Relaxed structures from a DFT study of the aqueous equilibrium [WO2(C2H4O2)(OH)2(H2O)] + C2H4O2 ⇌ [WO2(C2H4O2)2(OH)2] + H2O; ligand, in any protonation state: acetate

They can include metastable forms and fragments. Learned potentials proposed many of the starting structures.

A dissolved species (4 C, 10 H, 8 O and 1 W atoms, singlet), relaxed in B3LYP-D4 in a continuum of water:
23
pbc="F F F"
W 1.759 0.543 -1.116
O 0.447 -1.306 -0.654
C -0.742 -1.595 -0.889
C -1.385 -2.805 -0.3
O -1.502 -0.842 -1.634
H -0.625 -3.553 -0.042
H -1.898 -2.49 0.625
H -2.137 -3.219 -0.983
O 0.084 1.387 0.231
C -0.074 1.462 1.464
C -1.297 2.074 2.06
O 0.802 0.986 2.305
H -2.024 1.261 2.233
H -1.739 2.797 1.364
H -1.069 2.539 3.028
O 0.237 0.914 -2.332
O 2.536 2.089 -1.087
O 2.44 -0.086 0.629
O 2.726 -0.403 -2.192
H -0.945 -0.062 -1.983
H 1.551 0.54 1.78
H 0.446 0.815 -3.276
H 2.41 -1.047 0.768

A dissolved species (4 C, 10 H, 8 O and 1 W atoms, singlet), relaxed in B3LYP-D4 in a continuum of water:
23
pbc="F F F"
W 1.561 0.779 -0.8
O 1.067 0.622 1.171
C 0.968 -0.317 2.08
C 0.529 0.167 3.431
O 1.216 -1.505 1.841
H 1.216 0.953 3.779
H -0.47 0.622 3.338
H 0.5 -0.659 4.152
O -0.765 0.46 -1.017
C -1.445 -0.543 -1.296
C -2.93 -0.483 -1.427
O -0.905 -1.72 -1.474
H -3.266 -1.12 -2.258
H -3.368 -0.886 -0.498
H -3.263 0.552 -1.563
O 1.522 -1.168 -0.725
O 3.222 1.13 -0.593
O 0.864 2.547 -0.645
O 1.528 0.662 -2.686
H 0.086 -1.66 -1.271
H 1.49 -1.524 0.209
H -0.093 2.697 -0.566
H 0.736 0.395 -3.181

A dissolved species (4 C, 10 H, 8 O and 1 W atoms, singlet), relaxed in B3LYP-D4 in a continuum of water:
23
pbc="F F F"
W -0.363 0.118 1.546
O 0.003 -1.667 0.824
C -0.637 -2.491 -0.011
C 0.125 -3.754 -0.286
O -1.726 -2.22 -0.489
H 0.345 -4.265 0.664
H 1.091 -3.497 -0.75
H -0.446 -4.415 -0.949
O -0.266 3.011 -0.543
C -0.371 1.902 -1.108
C -0.458 1.778 -2.6
O -0.415 0.793 -0.442
H -0.425 2.763 -3.081
H -1.392 1.259 -2.864
H 0.376 1.153 -2.957
O 0.261 -0.093 3.149
O 1.876 0.432 1.009
O -2.072 0.025 1.742
O -0.281 2.223 1.844
H 0.445 2.54 2.408
H -0.243 2.718 0.936
H 2.123 0.953 0.227
H 2.451 0.734 1.732

A dissolved species (4 C, 8 H, 7 O and 1 W atoms, singlet), relaxed in B3LYP-D4 in a continuum of water:
20
pbc="F F F"
W -0.77 -1.806 0.553
O 3.008 0.563 -0.032
C 1.811 0.306 0.451
C 1.302 1.299 1.437
O 1.187 -0.687 0.055
H 0.698 0.791 2.198
H 2.127 1.862 1.889
H 0.646 1.998 0.894
O -1.108 -0.824 -1.5
C -1.505 0.223 -0.919
C -1.933 1.459 -1.621
O -1.486 0.169 0.373
H -1.141 2.214 -1.486
H -2.08 1.268 -2.691
H -2.85 1.852 -1.159
O -0.333 -1.696 2.223
O 0.256 -3.201 -0.235
O -2.312 -2.581 0.548
H 3.262 -0.109 -0.695
H 1.222 -3.103 -0.282

A dissolved species with 12 outer waters (4 C, 34 H, 20 O and 1 W atoms, singlet), relaxed in B3LYP-D4 in a continuum of water:
59
pbc="F F F"
W -0.016 0.73 -0.226
O -0.699 -1.411 0.368
C -1.813 -1.948 0.485
C -1.979 -3.309 1.069
O -2.917 -1.347 0.12
H -2.645 -3.911 0.434
H -1.004 -3.797 1.186
H -2.461 -3.205 2.054
O -1.534 1.121 1.481
C -1.468 1.02 2.718
C -2.633 1.306 3.603
O -0.371 0.633 3.318
H -3.05 0.34 3.933
H -3.402 1.865 3.058
H -2.305 1.851 4.499
O -1.749 0.619 -1.142
O 0.256 2.439 -0.232
O 1.123 0.253 1.308
O 0.987 0.125 -1.504
H -2.676 -0.47 -0.315
H 0.342 0.442 2.6
H -1.72 0.049 -1.969
H 1.509 -0.672 1.312
O 4.755 -0.923 1.589
H 5.231 -1.111 2.412
H 4.403 0.001 1.694
O 3.571 1.53 1.743
H 3.546 1.86 2.673
H 2.664 1.195 1.57
O -0.267 3.201 -3.786
H -0.138 2.274 -4.094
H -1.071 3.17 -3.224
O 2.353 -2.116 1.272
H 3.278 -1.793 1.442
H 2.14 -2.726 1.994
O 1.872 -2.532 -1.458
H 1.644 -1.59 -1.601
H 2.041 -2.565 -0.491
O 0.897 2.404 5.209
H 0.788 2.082 6.117
H 0.407 1.765 4.656
O 0.147 0.602 -4.71
H -0.472 0.003 -4.236
H -0.126 0.564 -5.652
O -0.55 -3.345 -2.446
H 0.315 -3.136 -2.011
H -1.075 -3.797 -1.768
O -1.616 -0.989 -3.239
H -2.47 -1.176 -3.657
H -1.256 -1.87 -2.943
O -0.561 0.577 -7.425
H -0.725 -0.316 -7.768
H -1.392 1.053 -7.586
O 3.518 2.464 4.351
H 4.03 1.88 4.931
H 2.593 2.419 4.697
O -2.546 3.077 -2.098
H -3.365 2.943 -2.599
H -2.337 2.194 -1.715

A dissolved species with 12 outer waters (4 C, 34 H, 20 O and 1 W atoms, singlet), relaxed in B3LYP-D4 in a continuum of water:
59
pbc="F F F"
W 1.368 -0.568 0.206
O -0.582 -1.811 0.417
C -1.753 -1.63 0.044
C -2.855 -2.557 0.429
O -2.09 -0.631 -0.73
H -2.608 -3.076 1.363
H -3.807 -2.017 0.513
H -2.955 -3.305 -0.375
O -0.085 0.923 1.14
C -0.493 1.111 2.303
C -1.422 2.231 2.626
O -0.108 0.365 3.298
H -2 2.018 3.533
H -2.08 2.433 1.771
H -0.806 3.129 2.805
O 0.35 0.076 -1.328
O 2.599 0.665 0.336
O 1.425 -1.223 2.042
O 2.158 -1.902 -0.574
H -1.251 -0.151 -1.014
H 0.543 -0.345 2.938
H 0.364 -0.519 -2.154
H 1.25 -2.202 2.194
O -0.219 -5.113 0.408
H 0.046 -4.683 -0.44
H -1.174 -4.966 0.472
O 2.078 3.425 0.948
H 2.239 2.501 0.672
H 2.036 3.375 1.932
O 0.221 -1.475 -3.404
H -0.721 -1.326 -3.674
H 0.256 -2.371 -3.007
O -2.61 1.764 -3.345
H -3.293 1.873 -2.667
H -1.776 2.099 -2.926
O 0.691 -3.833 -1.885
H 1.315 -3.233 -1.416
H 1.252 -4.446 -2.386
O 1.912 3.276 -3.834
H 1.542 3.658 -4.644
H 1.124 3.036 -3.288
O -0.229 4.305 -0.161
H 0.591 3.986 0.302
H -0.953 4.127 0.458
O -2.351 -0.86 -4.105
H -2.97 -1.371 -3.562
H -2.465 0.078 -3.805
O 1.084 -3.811 2.44
H 0.584 -4.269 1.715
H 0.59 -4.003 3.251
O -0.237 2.56 -2.26
H -0.287 3.195 -1.501
H 0.03 1.698 -1.862
O 3.677 0.9 2.985
H 3.425 0.067 3.412
H 3.371 0.796 2.061
O 2.126 3.052 3.709
H 1.274 2.74 4.05
H 2.66 2.233 3.568

A dissolved species with 12 outer waters (4 C, 34 H, 20 O and 1 W atoms, singlet), relaxed in B3LYP-D4 in a continuum of water:
59
pbc="F F F"
W 0.837 -0.988 -0.066
O 0.312 -1.525 1.908
C 0.294 -2.632 2.594
C -0.106 -2.486 4.035
O 0.585 -3.734 2.1
H 0.588 -1.791 4.533
H -1.11 -2.037 4.087
H -0.098 -3.456 4.545
O -1.461 -1.544 -0.312
C -2.018 -2.494 -0.883
C -3.489 -2.518 -1.135
O -1.347 -3.529 -1.329
H -3.888 -3.533 -0.999
H -3.999 -1.8 -0.482
H -3.656 -2.226 -2.185
O 0.979 -2.917 -0.31
O 2.473 -0.582 0.342
O -0.02 0.579 0.376
O 0.793 -0.718 -1.901
H -0.379 -3.421 -1.067
H 0.903 -3.432 0.554
H -0.987 0.834 0.535
H 0.313 0.12 -2.263
O 1.171 1.706 -4.881
H 1.097 2.599 -5.25
H 0.503 1.668 -4.157
O -2.946 1.132 -1.845
H -3.557 1.816 -2.157
H -2.869 1.276 -0.874
O -2.401 1.481 0.847
H -2.706 1.032 1.674
H -1.97 2.309 1.16
O 0.703 3.267 -0.847
H 1.608 2.849 -0.797
H 0.847 4.146 -1.228
O -0.06 0.954 3.361
H -0.161 1.704 2.738
H 0.034 0.157 2.801
O -0.489 3.268 1.666
H -0.015 3.335 0.8
H -0.492 4.161 2.039
O 3.463 1.293 -3.411
H 2.673 1.48 -3.977
H 4.199 1.754 -3.841
O 2.851 0.894 2.863
H 2.777 0.396 2.029
H 1.925 0.987 3.16
O -2.802 0.298 3.285
H -3.363 0.777 3.913
H -1.879 0.551 3.516
O 3.1 2.036 -0.794
H 3.245 1.777 -1.738
H 2.969 1.19 -0.327
O 3.283 -3.632 -1.746
H 3.012 -4.343 -2.345
H 2.466 -3.4 -1.254
O -0.372 1.44 -2.634
H -0.028 2.125 -2.008
H -1.337 1.348 -2.418
